Relaxed surfaces of Rh3Bi2In (P-6m2)

Miller indices refer to the conventional cell with roughly a = 5.7 Å, c = 4.4 Å. A slab's termination, or an adsorbate's site, needn't be the most stable one. Unless it was free, the lattice is the bulk crystal's, which may come from another functional.

A (0001) slab (8 Bi, 4 In and 12 Rh atoms), relaxed in r2SCAN+rVV10 with the first 12 atoms held:
24
Lattice="5.6495 0 0 -2.8247 4.8926 0 0 0 29.9131" pbc="T T F"
Bi 2.825 1.631 11.645
In 0 3.262 11.645
Bi 0 0 13.853
Rh -1.407 2.45 13.853
Rh 1.407 2.45 13.853
Rh 0 4.886 13.853
Bi 2.825 1.631 16.06
In 0 3.262 16.06
Bi 0 0 18.268
Rh -1.407 2.45 18.268
Rh 1.407 2.45 18.268
Rh 0 4.886 18.268
Bi 2.825 1.631 7.192
In 0 3.262 7.307
Rh 2.825 0.009 9.444
Rh 1.42 2.442 9.444
Rh 4.23 2.442 9.444
Bi 0 0 10.001
Bi 2.825 1.631 20.535
In 0 3.262 20.479
Rh -1.395 2.456 22.585
Rh 1.395 2.456 22.585
Rh 0 4.873 22.585
Bi 0 0 23.067

A (0001) slab (16 Bi, 8 In and 24 Rh atoms), relaxed in r2SCAN+rVV10 with the first 28 atoms held:
48
Lattice="5.6495 0 0 0 9.7852 0 0 0 32.1207" pbc="T T F"
Bi 2.825 1.631 11.645
In 0 3.262 11.645
Bi 0 6.523 11.645
In 2.825 8.154 11.645
Bi 0 0 13.853
Rh 1.407 2.45 13.853
Rh 4.243 2.45 13.853
Rh 0 4.886 13.853
Bi 2.825 4.893 13.853
Rh 1.418 7.342 13.853
Rh 4.231 7.342 13.853
Rh 2.825 9.778 13.853
Bi 2.825 1.631 16.06
In 0 3.262 16.06
Bi 0 6.523 16.06
In 2.825 8.154 16.06
Bi 0 0 18.268
Rh 1.407 2.45 18.268
Rh 4.243 2.45 18.268
Rh 0 4.886 18.268
Bi 2.825 4.893 18.268
Rh 1.418 7.342 18.268
Rh 4.231 7.342 18.268
Rh 2.825 9.778 18.268
Bi 2.825 1.631 20.476
In 0 3.262 20.476
Bi 0 6.523 20.476
In 2.825 8.154 20.476
Bi 0 6.423 7.267
In 2.825 8.174 7.311
Bi 2.825 4.808 9.121
Bi 0 0.119 9.152
Rh 2.825 0.021 9.484
Rh 0 4.882 9.466
Rh 1.394 7.379 9.467
Rh 4.255 7.379 9.467
Rh 1.399 2.473 9.562
Rh 4.25 2.473 9.562
Rh 0 4.914 22.636
Rh 1.426 7.366 22.559
Rh 4.224 7.366 22.559
Rh 1.43 2.486 22.654
Rh 4.219 2.486 22.654
Rh 2.825 9.774 22.654
Bi 2.825 5.011 22.968
Bi 0 9.701 22.999
In 0 3.282 24.81
Bi 2.825 1.53 24.853

A (20-21) slab (10 Bi, 5 In and 15 Rh atoms), relaxed in r2SCAN+rVV10 with the first 8 atoms held:
30
Lattice="5.6495 0 0 2.8247 10.0952 0 0 0 23.7324" pbc="T T F"
In 2.825 8.865 10.083
Bi 5.649 8.074 11.51
Rh 1.407 0.307 11.863
Rh 4.243 0.307 11.863
Rh 5.649 5.35 11.872
Bi 2.825 5.353 11.866
In 5.649 2.631 12.223
Bi 2.825 1.841 13.649
Bi 5.65 0.639 7.009
In 2.826 5.129 7.74
Rh 2.824 7.928 7.678
Rh 1.55 2.68 7.828
Rh 4.1 2.679 7.829
Bi 5.648 8.16 7.879
Bi 5.65 4.211 9.327
Bi 2.824 0.924 9.487
Rh 5.649 1.431 9.716
Rh 4.223 6.552 9.694
Rh 7.074 6.554 9.693
Rh 1.432 4.2 14.02
Rh 4.219 4.198 14.022
Rh 5.647 9.219 14.001
Bi 2.824 9.742 14.293
In 5.649 6.433 14.39
Bi 5.65 2.624 15.894
Rh 4.214 8.032 15.891
Rh 7.084 8.034 15.89
Bi 2.824 5.662 16.037
Rh 2.825 2.826 16.066
In 2.824 0.168 16.607

A (10-10) slab (6 Bi, 3 In and 9 Rh atoms), relaxed in r2SCAN+rVV10 with the first 6 atoms held:
18
Lattice="4.4152 0 0 0 5.6495 0 0 0 27.5069" pbc="T T F"
Rh 0 0 12.129
Bi 0 2.825 12.123
In 2.208 0 13.753
Rh 0 1.407 14.565
Rh 0 4.243 14.565
Bi 2.208 2.825 15.384
Bi 0 0 7.257
Rh 0 2.825 7.31
In 2.208 2.825 8.738
Rh 0 1.419 9.664
Rh 0 4.23 9.664
Bi 2.208 0 10.476
Bi 0 0 16.974
Rh 0 2.825 17.016
In 2.208 2.825 18.822
Rh 0 1.363 19.291
Rh 0 4.287 19.291
Bi 2.208 0 20.387

A (10-11) slab (10 Bi, 5 In and 15 Rh atoms), relaxed in r2SCAN+rVV10 with the first 13 atoms held:
30
Lattice="5.6495 0 0 2.8247 6.5902 0 0 0 29.7588" pbc="T T F"
In 2.825 3.226 11.603
Bi 5.649 5.916 12.149
Rh 2.825 5.911 12.154
Bi 5.649 2.015 12.695
Rh 4.231 4.102 13.786
Rh 7.068 4.102 13.786
In 2.825 6.184 14.881
Bi 2.825 2.284 15.427
Rh 5.649 2.279 15.431
Bi 5.649 4.973 15.973
Rh 1.407 0.47 17.063
Rh 4.243 0.47 17.063
In 5.649 2.552 18.158
Rh 4.247 4.717 7.506
Rh 7.052 4.717 7.506
In 2.825 0.259 8.255
Bi 5.649 2.631 8.481
Rh 2.825 2.906 8.909
Bi 2.825 5.608 9.469
Rh 1.412 1.174 10.485
Rh 4.237 1.174 10.485
Rh 5.649 5.243 18.745
Bi 2.825 1.423 19.149
Bi 2.825 5.591 19.173
Rh 4.243 3.409 20.357
Rh 7.056 3.409 20.357
Bi 5.649 1.215 21.569
In 5.649 5.345 21.618
Rh 2.825 1.379 21.754
Bi 2.825 3.892 22.688
